Relaxed crystal structures

YAgAl3 (I-4m2), relaxed in r2SCAN:
{"group": "I-4m2", "cell": {"a": 4.17, "c": 11.262}, "sites": [["Y", "2a", 0, 0, 0], ["Ag", "2c", 0, 0.5, 0.25], ["Al", "2d", 0, 0.5, 0.75], ["Al", "4e", 0, 0, 0.3896]]}

YCoAl2 (Cmcm), relaxed in PBE:
{"group": "Cmcm", "cell": {"a": 4.029, "b": 10.057, "c": 7.025}, "sites": [["Y", "4c", 0, 0.4407, 0.25], ["Co", "4c", 0, 0.7166, 0.25], ["Al", "8f", 0, 0.1616, 0.0564]]}

YCu2Al3 (P6/mmm), relaxed in r2SCAN:
{"group": "P6/mmm", "cell": {"a": 5.313, "c": 4.032}, "sites": [["Y", "1a", 0, 0, 0], ["Cu", "2c", "1/3", "2/3", 0], ["Al", "3g", 0.5, 0, 0.5]]}

YBe3Al2 (Cmmm), relaxed in r2SCAN:
{"group": "Cmmm", "cell": {"a": 5.295, "b": 8.55, "c": 3.769}, "sites": [["Y", "2a", 0, 0, 0], ["Be", "4i", 0, 0.3657, 0], ["Be", "2c", 0.5, 0, 0.5], ["Al", "4f", 0.25, 0.25, 0.5]]}

YBeAl2B (I4mm), relaxed in r2SCAN:
{"group": "I4mm", "cell": {"a": 3.811, "c": 9.806}, "sites": [["Y", "2a", 0, 0, 0], ["Al", "4b", 0, 0.5, 0.2586], ["B", "2a", 0, 0, 0.3972], ["Be", "2a", 0, 0, 0.6012]]}

YBe2Al2 (P4/nmm), relaxed in r2SCAN:
{"group": "P4/nmm", "origin": 2, "cell": {"a": 4.044, "c": 9.705}, "sites": [["Y", "2c", 0.25, 0.25, 0.2204], ["Be", "2a", 0.75, 0.25, 0], ["Al", "2b", 0.75, 0.25, 0.5], ["Be", "2c", 0.25, 0.25, 0.9093], ["Al", "2c", 0.25, 0.25, 0.6764]]}
